Relaxed point defects in Ta5Rh (C2/m)

Each is one defect in a periodic cell, named by the atoms that it adds and removes. Nearby atoms may have rearranged, and its site needn't be the most stable one. Unless it was free, the lattice is the bulk crystal's, which may come from another functional.

One interstitial N atom (NRh12Ta60), relaxed in r2SCAN with the lattice free:
73
Lattice="2.0926 9.8871 -6.1385 -4.1852 0 12.277 6.0862 0 12.2434" pbc="T T T"
Rh 1.06 6.585 -3.074
Rh 1.072 9.885 -3.08
Ta 2.042 4.95 -1.06
Ta 2.065 8.242 -1.045
Ta 0.007 3.305 0.005
Ta 3.077 6.592 1.016
Ta 3.057 9.885 1.057
Ta 1.019 1.656 2.037
Ta 0.992 4.953 2.04
Ta 0.973 8.238 2.041
Ta 5.883 9.885 2.322
Rh 4.086 4.949 3.045
Rh -1.033 3.298 3.065
Rh 4.05 8.08 3.067
Rh -1.049 9.885 3.092
Ta 2.041 3.297 4.064
Ta 2.019 6.572 4.08
Ta 2.078 9.885 4.065
Ta -0.028 1.642 5.093
Ta -0.051 4.933 5.079
Ta 5.094 6.566 5.095
Ta -0.034 8.243 5.093
Ta 5.077 9.885 5.131
Ta 3.08 1.586 6.126
Ta 3.048 4.912 6.115
Ta -2.085 6.579 6.143
Ta 3.034 8.208 6.114
Ta -2.071 9.885 6.15
Ta 0.99 6.558 7.137
Ta 0.984 3.291 7.155
Ta 6.155 8.223 7.152
Ta 1.026 9.885 7.184
Ta 4.061 6.564 8.148
Ta 4.065 9.885 8.108
Ta -1.12 1.646 8.18
Ta 4.055 3.289 8.176
Ta -1.101 4.931 8.178
Ta -1.074 8.227 8.175
Rh 1.99 8.073 9.149
Rh 1.958 1.803 9.206
Rh 1.994 4.935 9.184
Ta 5.095 1.671 10.236
Ta -0.074 3.311 10.219
Ta 5.099 4.939 10.195
Ta -0.051 6.586 10.203
Ta 5.127 8.216 10.161
Ta -0.04 9.885 10.18
Ta 2.988 9.885 10.827
Ta -2.127 1.64 11.232
Ta 3.001 3.318 11.234
Ta 3.025 6.587 11.206
Ta 6.086 6.603 12.234
Ta 6.085 9.885 12.224
Ta 0.941 1.675 12.252
Ta 0.955 4.971 12.254
Ta 0.987 8.297 12.265
N 2.523 9.885 12.785
Ta 4.062 1.66 13.29
Ta -1.102 3.325 13.276
Ta 4.047 4.973 13.291
Ta 3.974 8.301 13.261
Ta 1.969 3.32 14.286
Ta 1.962 6.594 14.314
Rh -0.102 1.81 15.288
Rh 5.033 6.616 15.301
Ta 3.035 1.667 16.299
Ta 3.007 4.944 16.334
Ta 3.003 8.212 16.374
Ta 0.933 3.296 17.344
Ta 3.994 3.28 18.373
Ta 1.882 1.582 19.4
Ta 1.954 4.91 19.43
Rh 2.94 3.267 21.439
